Relaxed structures from a DFT study of C at the coincidence interface of Rh(111) with O-terminated α-quartz SiO2(0001)

They can include metastable forms and reference structures, such as a clean host or a free molecule. Learned potentials proposed many of the starting structures, and made any amorphous part.

A periodic cell (CO48Rh92Si20), relaxed in r2SCAN with the first 25 atoms held:
161
Lattice="9.4058 2.3273 0 -6.7184 6.982 0 1.2485 0.1723 25.9086" pbc="T T T"
Si 6.759 2.801 22.11
Si -1.368 5.138 22.058
Si 3.538 5.823 22.062
Si 2.086 1.313 22.208
O 3.373 4.377 22.746
O -1.417 3.805 22.944
O 6.399 4.162 22.872
O -1.533 6.417 23.088
O -4.511 6.906 23.083
O 6.554 1.607 23.213
O 1.36 2.375 23.244
O 3.611 6.901 23.314
Rh -2.983 6.443 24.559
Rh 3.714 4.147 24.734
Rh -0.254 1.803 24.829
Rh 5.121 1.808 24.815
Rh 1.062 4.144 24.845
Rh 6.403 4.155 24.824
Rh -0.327 6.392 24.82
Rh 5.032 6.444 24.834
Rh 1.053 8.769 24.837
Rh 3.719 8.832 24.817
Rh 2.431 1.874 24.937
Rh -1.655 4.065 24.865
Rh 2.333 6.461 24.858
Rh 2.507 0.866 1.043
Rh 3.823 3.198 1.034
Rh 6.518 3.209 1.038
Rh -0.219 5.516 1.03
Rh 5.141 5.524 1.046
Rh 1.152 7.864 1.047
Rh -0.194 0.851 1.103
Rh -1.564 3.199 1.102
Rh 1.154 3.204 1.11
Rh -2.923 5.522 1.051
Rh 2.477 5.515 1.11
Rh -1.547 7.833 1.115
Rh 3.841 7.854 1.06
Rh 7.856 2.394 3.24
Rh -4.243 4.738 3.239
Rh -0.205 2.401 3.262
Rh 2.484 2.4 3.254
Rh 5.175 2.396 3.271
Rh -1.562 4.72 3.274
Rh 1.134 4.736 3.266
Rh 3.825 4.724 3.253
Rh 6.515 4.721 3.263
Rh -0.21 7.047 3.252
Rh 2.479 7.049 3.289
Rh -5.579 7.052 3.254
Rh -2.885 7.052 3.284
Rh 7.853 3.945 5.45
Rh -0.212 3.954 5.449
Rh 1.139 1.621 5.454
Rh 3.824 1.619 5.466
Rh 6.51 1.626 5.456
Rh -2.902 3.941 5.457
Rh 2.481 3.947 5.452
Rh 5.163 3.945 5.454
Rh -4.239 6.274 5.46
Rh -1.548 6.274 5.462
Rh 1.144 6.284 5.459
Rh 3.819 6.276 5.467
Rh 2.481 8.608 5.463
Rh -0.208 0.841 7.646
Rh 1.124 3.179 7.63
Rh -2.89 5.488 7.648
Rh -0.194 5.503 7.639
Rh 5.166 5.505 7.631
Rh 2.455 0.834 7.653
Rh -1.542 3.173 7.654
Rh 3.809 3.178 7.659
Rh 6.518 3.17 7.66
Rh 2.481 5.493 7.683
Rh -1.552 7.827 7.655
Rh 1.144 7.827 7.652
Rh 3.814 7.82 7.67
Rh -0.26 2.361 9.833
Rh 2.51 2.356 9.847
Rh 5.164 2.409 9.793
Rh 3.815 4.742 9.846
Rh 6.489 4.705 9.846
Rh -5.584 7.005 9.85
Rh -2.91 7.035 9.798
Rh -0.21 7.052 9.807
Rh 5.163 7.051 9.816
Rh 7.843 2.381 9.885
Rh -1.56 4.697 9.854
Rh 1.148 4.774 9.878
Rh 2.477 7.043 9.952
C 1.151 3.164 11.126
Rh 3.861 1.58 11.934
Rh -2.883 3.955 11.949
Rh -1.561 6.27 11.896
Rh 6.471 1.683 11.99
Rh 5.13 3.963 11.96
Rh 3.859 6.347 12.043
Rh 2.456 8.609 12.038
Rh 7.766 3.974 12.058
Rh -4.181 6.283 12.062
Rh 1.088 6.435 12.114
Rh 1.127 1.495 12.173
Rh -0.273 4.021 12.213
Rh 2.492 4.032 12.347
O 5.019 1.44 13.734
O 5.447 6.021 13.657
O 9.803 2.478 13.763
O 3.958 3.78 13.803
O 1.115 4.129 13.937
O 7.887 4.29 14.026
O 0.388 6.678 14.166
O -3.69 6.237 14.279
Rh -1.661 6.552 14.35
Si 4.393 2.581 14.788
Si 8.921 3.362 14.831
Si -3.599 4.703 14.855
Si 1.156 5.442 14.9
O 2.632 5.962 15.299
O -1.985 4.736 15.358
O 0.629 1.859 15.668
O 3.257 1.85 15.664
O 5.573 3.105 15.732
O 8.122 2.436 15.91
O 5.019 6.546 16.167
O 0.424 5.027 16.29
Si 1.931 1.586 16.564
Si 3.529 6.106 16.631
Si 6.723 2.526 16.706
Si -1.076 4.705 16.761
O -4.844 7.077 17.2
O -0.428 8.032 17.186
O -1.226 3.244 17.372
O 3.505 4.711 17.433
O 3.022 7.277 17.612
O 1.945 2.614 17.799
O -1.551 5.822 17.832
O 6.774 3.484 18.001
Si 3.77 8.527 18.319
Si 2.625 3.877 18.51
Si -0.977 7.214 18.468
Si 7.346 4.872 18.57
O 9.302 2.366 19.039
O 6.156 5.851 18.994
O 1.433 4.752 19.135
O -2.186 7.988 19.21
O 4.809 8.024 19.442
O 0.233 7 19.517
O 3.599 3.41 19.699
O -1.084 2.301 19.833
Si 5.696 6.881 20.147
Si 9.108 3.306 20.338
Si 1.042 5.822 20.275
Si 4.36 2.154 20.355
O 5.825 2.614 20.812
O 1.178 1.297 20.881
O -2.458 5.265 20.872
O 2.358 6.323 21.053
O 4.894 6.019 21.227
O 0.088 5.167 21.379
O 8.28 2.65 21.554
O 3.569 1.628 21.659

A periodic cell (CO48Rh91Si20), relaxed in r2SCAN with the first 25 atoms held:
160
Lattice="9.4058 2.3273 0 -6.7184 6.982 0 1.2485 0.1723 25.9086" pbc="T T T"
Si 6.759 2.801 22.11
Si -1.368 5.138 22.058
Si 3.538 5.823 22.062
Si 2.086 1.313 22.208
O 3.373 4.377 22.746
O -1.417 3.805 22.944
O 6.399 4.162 22.872
O -1.533 6.417 23.088
O -4.511 6.906 23.083
O 6.554 1.607 23.213
O 1.36 2.375 23.244
O 3.611 6.901 23.314
Rh -2.983 6.443 24.559
Rh 3.714 4.147 24.734
Rh -0.254 1.803 24.829
Rh 5.121 1.808 24.815
Rh 1.062 4.144 24.845
Rh 6.403 4.155 24.824
Rh -0.327 6.392 24.82
Rh 5.032 6.444 24.834
Rh 1.053 8.769 24.837
Rh 3.719 8.832 24.817
Rh 2.431 1.874 24.937
Rh -1.655 4.065 24.865
Rh 2.333 6.461 24.858
Rh 2.511 0.872 1.047
Rh 3.827 3.203 1.038
Rh 6.522 3.213 1.042
Rh -0.217 5.518 1.034
Rh 5.143 5.528 1.049
Rh -0.191 0.855 1.109
Rh -1.56 3.201 1.107
Rh 1.158 3.207 1.116
Rh -2.919 5.524 1.056
Rh 2.479 5.521 1.116
Rh -1.542 7.837 1.12
Rh 1.156 7.869 1.05
Rh 3.845 7.859 1.064
Rh -4.235 4.748 3.241
Rh -0.196 2.407 3.277
Rh 2.492 2.407 3.261
Rh 5.182 2.404 3.277
Rh 7.861 2.403 3.256
Rh -1.554 4.728 3.284
Rh 1.139 4.745 3.276
Rh 3.833 4.731 3.257
Rh 6.52 4.729 3.272
Rh -5.573 7.06 3.263
Rh -2.877 7.06 3.293
Rh -0.204 7.056 3.259
Rh 2.486 7.06 3.295
Rh 1.148 1.637 5.466
Rh 3.832 1.636 5.476
Rh 6.517 1.639 5.471
Rh -2.895 3.958 5.462
Rh -0.2 3.968 5.463
Rh 2.488 3.959 5.468
Rh 5.172 3.962 5.464
Rh 7.867 3.958 5.467
Rh -4.234 6.291 5.469
Rh -1.54 6.289 5.477
Rh 1.151 6.292 5.472
Rh 3.829 6.285 5.469
Rh 2.486 8.611 5.484
Rh 5.181 5.519 7.644
Rh -0.198 0.87 7.658
Rh 2.469 0.869 7.663
Rh -1.539 3.177 7.657
Rh 1.131 3.201 7.673
Rh 3.826 3.186 7.669
Rh 6.529 3.185 7.68
Rh -2.884 5.512 7.654
Rh -0.193 5.523 7.664
Rh 2.487 5.501 7.697
Rh -1.539 7.839 7.676
Rh 1.158 7.846 7.667
Rh 3.838 7.845 7.68
Rh 5.179 2.422 9.819
Rh 5.16 7.046 9.808
Rh -5.57 7.06 9.843
Rh -0.162 7.08 9.829
Rh -0.201 2.417 9.875
Rh 2.469 2.389 9.91
Rh 7.861 2.402 9.911
Rh -1.495 4.726 9.874
Rh 1.183 4.738 9.912
Rh 3.807 4.73 9.869
Rh 6.502 4.704 9.854
Rh -2.859 7.074 9.875
Rh 2.53 7.067 9.924
C -2.342 5.794 11.326
Rh 3.824 1.662 11.948
Rh 1.141 1.56 12.042
Rh 6.498 1.698 12.041
Rh -2.838 3.96 12.049
Rh 5.159 3.965 11.98
Rh 7.823 4.013 12.034
Rh 1.182 6.391 12.014
Rh 2.512 8.619 12.026
Rh -0.168 4.014 12.078
Rh 3.871 6.332 12.07
Rh 2.468 4.007 12.216
Rh -4.098 6.296 12.201
Rh -1.386 6.278 12.886
O 5.056 1.281 13.69
O 9.779 2.643 13.665
O 3.916 3.58 13.709
O 5.431 5.924 13.658
O 1.136 4.008 13.803
O 0.442 6.523 13.94
O 7.876 4.39 14.003
O -4.09 6.132 14.211
Si 4.392 2.391 14.726
Si 8.9 3.441 14.802
Si -3.67 4.713 14.845
Si 1.133 5.323 14.798
O 2.588 5.847 15.256
O -2.128 4.853 15.36
O 3.237 1.724 15.622
O 0.617 1.871 15.679
O 5.534 3.003 15.667
O 8.101 2.445 15.812
O 4.957 6.467 16.138
O 0.331 4.992 16.151
Si 1.923 1.521 16.549
Si 6.718 2.503 16.648
Si 3.476 6.039 16.597
Si -1.178 4.748 16.669
O -4.903 7.011 17.169
O -0.365 8.017 17.189
O -1.266 3.28 17.307
O 3.466 4.656 17.42
O 2.965 7.217 17.578
O 1.97 2.534 17.799
O -1.535 5.825 17.828
O 6.774 3.493 17.917
Si 3.735 8.452 18.294
Si 2.606 3.824 18.506
Si 7.36 4.869 18.507
Si -0.952 7.204 18.453
O 6.167 5.806 19.014
O 9.29 2.289 19.054
O 1.412 4.699 19.135
O -2.159 7.987 19.201
O 4.799 7.963 19.402
O 0.243 6.978 19.521
O 3.587 3.392 19.704
O -1.046 2.269 19.751
Si 5.702 6.855 20.139
Si 4.364 2.14 20.348
Si 9.113 3.282 20.314
Si 1.041 5.789 20.264
O 5.822 2.614 20.818
O 1.177 1.276 20.881
O -2.463 5.259 20.875
O 2.361 6.293 21.041
O 4.902 6.02 21.245
O 0.092 5.158 21.39
O 8.278 2.67 21.552
O 3.572 1.617 21.658

A slab (CO48Rh92Si20), relaxed in r2SCAN with the first 25 atoms held:
161
Lattice="9.4058 2.3273 0 -6.7184 6.982 0 0 0 39.36" pbc="T T F"
Si 6.759 2.801 15.211
Si -1.368 5.138 15.159
Si 3.538 5.823 15.162
Si 2.086 1.313 15.308
O 3.373 4.377 15.846
O -1.417 3.805 16.044
O 6.399 4.162 15.973
O -1.533 6.417 16.189
O -4.511 6.906 16.183
O 1.36 2.375 16.344
O -0.164 8.589 16.314
O 3.611 6.901 16.414
Rh -2.983 6.443 17.659
Rh 3.714 4.147 17.835
Rh -0.254 1.803 17.93
Rh 5.121 1.808 17.916
Rh 1.062 4.144 17.946
Rh 6.403 4.155 17.924
Rh -0.327 6.392 17.92
Rh 5.032 6.444 17.935
Rh -5.687 6.505 17.917
Rh 1.053 8.769 17.938
Rh 2.431 1.874 18.037
Rh -1.655 4.065 17.965
Rh 2.333 6.461 17.959
O -1.008 1.522 6.526
O 3.759 2.567 6.522
O -4.147 4.896 6.542
O 0.381 6.108 6.5
O 3.197 3.739 7.469
O -4.701 6.045 7.521
O -0.065 7.269 7.524
O -1.518 2.644 7.56
Si 0.859 6.035 8.043
Si -0.592 1.414 8.087
Si 4.125 2.56 8.099
Si -3.801 4.83 8.121
O 2.369 6.276 8.491
O 0.896 1.686 8.587
O 5.583 2.908 8.636
O -2.351 5.137 8.697
O 3.455 1.51 9.123
O 8.155 2.641 9.066
O 0.23 5.002 9.106
O 4.898 6.105 9.117
Si 1.969 1.363 9.743
Si 6.69 2.545 9.748
Si 3.395 5.96 9.692
Si -1.219 4.814 9.792
O 3.217 4.478 10.316
O -4.935 6.85 10.319
O -0.27 8.047 10.334
O -1.295 3.297 10.352
O 3.125 7.01 10.893
O 1.786 2.401 10.976
O 6.607 3.579 10.987
O -1.406 5.822 11.044
Si -5.678 6.042 11.511
Si -2.098 2.58 11.568
Si 2.479 3.737 11.56
Si -0.883 7.244 11.599
O -3.243 3.576 12.082
O 1.358 4.684 12.221
O 2.532 9.228 12.166
O -2.122 8.008 12.301
O 3.556 3.381 12.708
O -4.618 5.713 12.672
O 0.302 7.035 12.678
O -1.087 2.246 12.791
Si -3.703 4.544 13.283
Si -0.313 0.957 13.398
Si 4.353 2.175 13.425
Si 1.047 5.783 13.368
O 5.796 2.666 13.923
O 1.147 1.296 13.987
O -2.453 5.268 13.987
O 2.384 6.271 14.119
O 4.922 5.984 14.36
O 0.096 5.16 14.495
O 8.267 2.674 14.642
O 3.553 1.639 14.727
Rh 5.073 3.373 20.043
Rh 7.769 3.384 20.046
Rh 1.03 5.692 20.042
Rh 1.057 1.027 20.117
Rh 3.757 1.039 20.055
Rh -3.014 3.374 20.058
Rh -0.313 3.373 20.117
Rh 2.403 3.379 20.122
Rh -4.313 5.702 20.071
Rh -1.671 5.695 20.06
Rh 3.727 5.689 20.123
Rh -0.295 8.009 20.129
Rh 2.404 8.038 20.058
Rh -1.639 2.571 22.279
Rh 1.047 2.579 22.287
Rh 3.739 2.574 22.259
Rh 6.426 2.574 22.283
Rh 9.105 2.57 22.254
Rh -2.988 4.916 22.253
Rh -0.308 4.9 22.29
Rh 2.387 4.91 22.282
Rh 5.078 4.901 22.266
Rh -4.329 7.228 22.27
Rh -1.629 7.232 22.296
Rh 1.042 7.225 22.276
Rh 3.732 7.227 22.297
Rh -0.298 1.804 24.468
Rh 2.396 1.8 24.476
Rh 5.076 1.802 24.482
Rh -1.651 4.128 24.47
Rh 1.043 4.128 24.477
Rh 3.733 4.123 24.467
Rh 6.416 4.132 24.467
Rh -0.3 6.448 24.485
Rh -5.666 6.455 24.47
Rh -2.984 6.453 24.47
Rh 2.391 6.453 24.476
Rh 5.078 6.454 24.476
Rh 1.046 8.782 24.473
Rh 1.037 1.039 26.66
Rh 3.73 1.026 26.676
Rh -2.983 3.348 26.67
Rh 5.073 3.347 26.671
Rh 7.763 3.342 26.666
Rh -0.298 3.351 26.687
Rh 2.389 3.358 26.68
Rh -4.338 5.684 26.68
Rh -1.634 5.684 26.677
Rh 1.057 5.689 26.675
Rh 3.736 5.681 26.689
Rh -0.29 8.012 26.694
Rh 2.397 8.018 26.659
Rh 9.11 2.577 28.841
Rh -2.988 4.904 28.831
Rh -1.65 2.589 28.863
Rh 1.046 2.585 28.856
Rh 3.736 2.576 28.861
Rh 6.417 2.584 28.859
Rh -0.299 4.916 28.851
Rh 2.397 4.906 28.859
Rh 5.084 4.915 28.867
Rh -4.326 7.227 28.862
Rh -1.638 7.225 28.852
Rh 1.051 7.226 28.866
Rh 3.746 7.23 28.87
Rh -0.294 1.774 31.01
Rh 2.365 1.827 31.014
Rh 5.08 1.811 31.027
Rh -1.563 4.058 31.034
Rh 1.063 4.138 31.026
Rh 3.737 4.123 31.019
Rh 6.427 4.088 31.003
Rh -5.712 6.473 30.998
Rh -0.259 6.484 31.034
Rh 2.385 6.456 31.021
Rh -3.017 6.559 31.033
Rh 1.046 8.777 31.007
Rh 5.04 6.431 31.135
C -2.939 4.927 32.147
Rh -1.575 5.728 33.116

A slab (CO48Rh92Si20), relaxed in r2SCAN with the first 25 atoms held:
161
Lattice="9.4058 2.3273 0 -6.7184 6.982 0 0 0 39.36" pbc="T T F"
Si 6.759 2.801 15.211
Si -1.368 5.138 15.159
Si 3.538 5.823 15.162
Si 2.086 1.313 15.308
O 3.373 4.377 15.846
O -1.417 3.805 16.044
O 6.399 4.162 15.973
O -1.533 6.417 16.189
O -4.511 6.906 16.183
O 1.36 2.375 16.344
O -0.164 8.589 16.314
O 3.611 6.901 16.414
Rh -2.983 6.443 17.659
Rh 3.714 4.147 17.835
Rh -0.254 1.803 17.93
Rh 5.121 1.808 17.916
Rh 1.062 4.144 17.946
Rh 6.403 4.155 17.924
Rh -0.327 6.392 17.92
Rh 5.032 6.444 17.935
Rh -5.687 6.505 17.917
Rh 1.053 8.769 17.938
Rh 2.431 1.874 18.037
Rh -1.655 4.065 17.965
Rh 2.333 6.461 17.959
O -1.007 1.522 6.526
O 3.761 2.565 6.522
O -4.15 4.9 6.543
O 0.378 6.111 6.501
O 3.199 3.738 7.468
O -4.704 6.047 7.524
O -0.065 7.272 7.526
O -1.517 2.644 7.561
Si 0.858 6.037 8.044
Si -0.59 1.414 8.087
Si 4.127 2.559 8.099
Si -3.803 4.832 8.122
O 2.368 6.277 8.491
O 0.897 1.686 8.587
O 5.585 2.907 8.636
O -2.352 5.137 8.697
O 3.456 1.509 9.123
O 8.157 2.642 9.067
O 0.229 5.003 9.107
O 4.897 6.105 9.117
Si 1.97 1.363 9.744
Si 6.691 2.545 9.749
Si 3.394 5.96 9.692
Si -1.22 4.815 9.792
O 3.217 4.478 10.316
O -4.935 6.85 10.32
O -0.268 8.047 10.335
O -1.295 3.298 10.352
O 3.125 7.01 10.894
O 1.786 2.4 10.976
O 6.607 3.58 10.987
O -1.407 5.823 11.043
Si -5.678 6.042 11.512
Si -2.098 2.58 11.569
Si 2.478 3.737 11.561
Si -0.884 7.244 11.599
O -3.244 3.576 12.083
O 1.358 4.685 12.221
O 2.532 9.228 12.167
O -2.123 8.009 12.301
O 3.555 3.382 12.709
O -4.618 5.714 12.673
O 0.301 7.035 12.679
O -1.087 2.246 12.791
Si -3.703 4.544 13.283
Si -0.312 0.957 13.398
Si 4.353 2.175 13.425
Si 1.047 5.783 13.368
O 5.796 2.666 13.923
O 1.147 1.296 13.987
O -2.452 5.268 13.986
O 2.384 6.27 14.119
O 4.922 5.984 14.36
O 0.097 5.159 14.496
O 8.267 2.674 14.642
O 3.553 1.639 14.726
Rh 5.076 3.374 20.045
Rh 7.771 3.383 20.047
Rh 1.029 5.692 20.043
Rh 1.056 1.027 20.118
Rh 3.757 1.041 20.055
Rh -3.014 3.375 20.058
Rh -0.313 3.374 20.117
Rh 2.404 3.379 20.123
Rh -4.314 5.701 20.071
Rh -1.672 5.697 20.059
Rh 3.727 5.689 20.124
Rh -0.296 8.01 20.129
Rh 2.403 8.038 20.058
Rh -1.639 2.572 22.275
Rh 1.047 2.578 22.288
Rh 3.736 2.573 22.264
Rh 6.425 2.576 22.286
Rh 9.105 2.572 22.259
Rh -2.987 4.916 22.252
Rh -0.306 4.899 22.291
Rh 2.388 4.91 22.284
Rh 5.078 4.9 22.267
Rh -4.327 7.228 22.269
Rh -1.628 7.231 22.293
Rh 1.043 7.225 22.276
Rh 3.732 7.229 22.296
Rh -0.299 1.801 24.472
Rh 2.395 1.795 24.479
Rh 5.079 1.798 24.48
Rh -1.65 4.131 24.472
Rh 1.046 4.135 24.479
Rh 3.74 4.122 24.47
Rh 6.42 4.129 24.468
Rh -5.672 6.452 24.473
Rh -2.985 6.453 24.469
Rh -0.298 6.456 24.484
Rh 2.392 6.459 24.475
Rh 5.078 6.454 24.474
Rh 1.044 8.784 24.479
Rh 1.054 1.034 26.658
Rh 3.734 1.027 26.677
Rh -0.297 3.341 26.672
Rh -2.983 3.352 26.667
Rh 2.381 3.365 26.661
Rh 5.074 3.353 26.681
Rh 7.77 3.352 26.681
Rh -4.329 5.681 26.685
Rh -1.635 5.675 26.681
Rh 1.046 5.687 26.682
Rh 3.735 5.684 26.685
Rh -0.292 8.014 26.697
Rh 2.398 8.018 26.677
Rh 3.728 2.58 28.844
Rh -0.291 4.899 28.85
Rh -1.638 7.233 28.842
Rh -1.645 2.579 28.857
Rh 1.049 2.568 28.853
Rh 6.419 2.577 28.87
Rh 9.097 2.574 28.868
Rh -2.979 4.912 28.86
Rh 2.388 4.908 28.852
Rh 5.08 4.904 28.854
Rh -4.324 7.231 28.865
Rh 1.044 7.239 28.866
Rh 3.729 7.239 28.857
Rh -0.308 1.802 31.008
Rh 2.381 1.798 31.012
Rh -1.637 4.131 31.017
Rh 1.055 4.111 31.007
Rh 3.727 4.139 31.005
Rh 6.416 4.175 31.01
Rh -3.019 6.432 31.042
Rh 2.428 6.439 31.009
Rh -5.68 6.454 31.015
Rh 5.077 6.46 31.011
Rh 5.006 1.862 31.07
Rh -0.265 6.365 31.074
Rh 1.084 8.814 31.174
C -0.325 7.996 32.206
Rh -1.699 7.188 33.152

A slab (CO48Rh92Si20, net moment 4.7 μB), relaxed in r2SCAN with the first 25 atoms held:
161
Lattice="9.4058 2.3273 0 -6.7184 6.982 0 0 0 39.36" pbc="T T F"
Si 6.759 2.801 15.211
Si -1.368 5.138 15.159
Si 3.538 5.823 15.162
Si 2.086 1.313 15.308
O 3.373 4.377 15.846
O -1.417 3.805 16.044
O 6.399 4.162 15.973
O -1.533 6.417 16.189
O -4.511 6.906 16.183
O 1.36 2.375 16.344
O -0.164 8.589 16.314
O 3.611 6.901 16.414
Rh -2.983 6.443 17.659
Rh 3.714 4.147 17.835
Rh -0.254 1.803 17.93
Rh 5.121 1.808 17.916
Rh 1.062 4.144 17.946
Rh 6.403 4.155 17.924
Rh -0.327 6.392 17.92
Rh 5.032 6.444 17.935
Rh -5.687 6.505 17.917
Rh 1.053 8.769 17.938
Rh 2.431 1.874 18.037
Rh -1.655 4.065 17.965
Rh 2.333 6.461 17.959
O -1.008 1.522 6.525
O 3.76 2.567 6.521
O -4.147 4.897 6.54
O 0.38 6.109 6.499
O 3.197 3.739 7.468
O -4.702 6.045 7.519
O -0.065 7.27 7.523
O -1.518 2.644 7.56
Si 0.859 6.036 8.042
Si -0.591 1.414 8.086
Si 4.125 2.56 8.098
Si -3.802 4.83 8.12
O 2.368 6.276 8.49
O 0.896 1.685 8.586
O 5.584 2.908 8.636
O -2.352 5.137 8.697
O 3.456 1.509 9.122
O 8.155 2.641 9.065
O 0.229 5.002 9.105
O 4.897 6.104 9.115
Si 1.97 1.363 9.742
Si 6.69 2.545 9.748
Si 3.394 5.959 9.691
Si -1.22 4.814 9.791
O 3.217 4.478 10.315
O -4.935 6.85 10.319
O -0.27 8.047 10.334
O -1.295 3.297 10.351
O 3.126 7.01 10.892
O 1.786 2.4 10.975
O 6.607 3.579 10.986
O -1.406 5.822 11.043
Si -5.677 6.041 11.511
Si -2.097 2.579 11.568
Si 2.479 3.736 11.559
Si -0.883 7.244 11.598
O -3.243 3.576 12.083
O 1.358 4.683 12.221
O 2.532 9.227 12.166
O -2.122 8.007 12.302
O 3.556 3.38 12.707
O -4.617 5.712 12.671
O 0.303 7.034 12.677
O -1.086 2.245 12.79
Si -3.703 4.544 13.283
Si -0.312 0.957 13.398
Si 4.353 2.174 13.425
Si 1.047 5.782 13.367
O 5.796 2.666 13.923
O 1.147 1.295 13.986
O -2.453 5.268 13.987
O 2.384 6.27 14.119
O 4.922 5.984 14.36
O 0.096 5.16 14.495
O 8.267 2.674 14.642
O 3.553 1.639 14.726
Rh 5.075 3.373 20.046
Rh 7.769 3.383 20.047
Rh 1.031 5.69 20.044
Rh 1.056 1.027 20.12
Rh 3.757 1.04 20.054
Rh -3.013 3.375 20.057
Rh -0.313 3.373 20.116
Rh 2.404 3.378 20.12
Rh -4.313 5.702 20.07
Rh -1.671 5.696 20.062
Rh 3.727 5.691 20.123
Rh -0.296 8.009 20.127
Rh 2.403 8.039 20.059
Rh -1.638 2.573 22.276
Rh 1.047 2.578 22.29
Rh 3.737 2.573 22.259
Rh 6.426 2.576 22.284
Rh 9.106 2.571 22.26
Rh -2.987 4.915 22.253
Rh -0.306 4.9 22.293
Rh 2.389 4.911 22.282
Rh 5.078 4.902 22.267
Rh -4.326 7.227 22.268
Rh -1.628 7.232 22.292
Rh 1.044 7.224 22.276
Rh 3.731 7.227 22.297
Rh -0.297 1.801 24.472
Rh 2.398 1.796 24.476
Rh 5.077 1.798 24.479
Rh -1.647 4.129 24.474
Rh 1.042 4.127 24.476
Rh 3.736 4.12 24.465
Rh 6.42 4.13 24.467
Rh -5.667 6.455 24.472
Rh -2.982 6.454 24.471
Rh -0.3 6.456 24.487
Rh 2.393 6.458 24.48
Rh 5.083 6.454 24.473
Rh 1.043 8.789 24.476
Rh 1.043 1.033 26.669
Rh 3.734 1.026 26.681
Rh -2.987 3.354 26.665
Rh -0.29 3.353 26.682
Rh 2.392 3.362 26.662
Rh 5.077 3.351 26.675
Rh 7.768 3.351 26.673
Rh -4.332 5.685 26.675
Rh -1.637 5.678 26.686
Rh 1.052 5.688 26.674
Rh 3.733 5.681 26.68
Rh -0.294 8.007 26.692
Rh 2.4 8.012 26.665
Rh -1.64 2.586 28.844
Rh 2.397 4.902 28.843
Rh 3.739 7.237 28.848
Rh 1.049 2.578 28.861
Rh 3.744 2.573 28.856
Rh 6.425 2.582 28.872
Rh 9.096 2.588 28.855
Rh -2.98 4.9 28.86
Rh -0.301 4.899 28.866
Rh 5.095 4.904 28.853
Rh -4.326 7.237 28.857
Rh -1.641 7.224 28.874
Rh 1.044 7.234 28.855
Rh 2.406 1.808 31.024
Rh 1.102 4.148 31.001
Rh 3.729 4.127 31.018
Rh -5.68 6.446 31.017
Rh -3.088 6.418 31.049
Rh 2.403 6.454 31.008
Rh 5.022 6.466 31.001
Rh 1.056 8.742 31.005
Rh -0.218 1.766 31.083
Rh 5.065 1.854 31.052
Rh 6.363 4.101 31.09
Rh -1.636 4.221 31.107
Rh -0.19 6.422 31.051
C -1.622 2.582 32.026
Rh -1.645 7.18 32.878
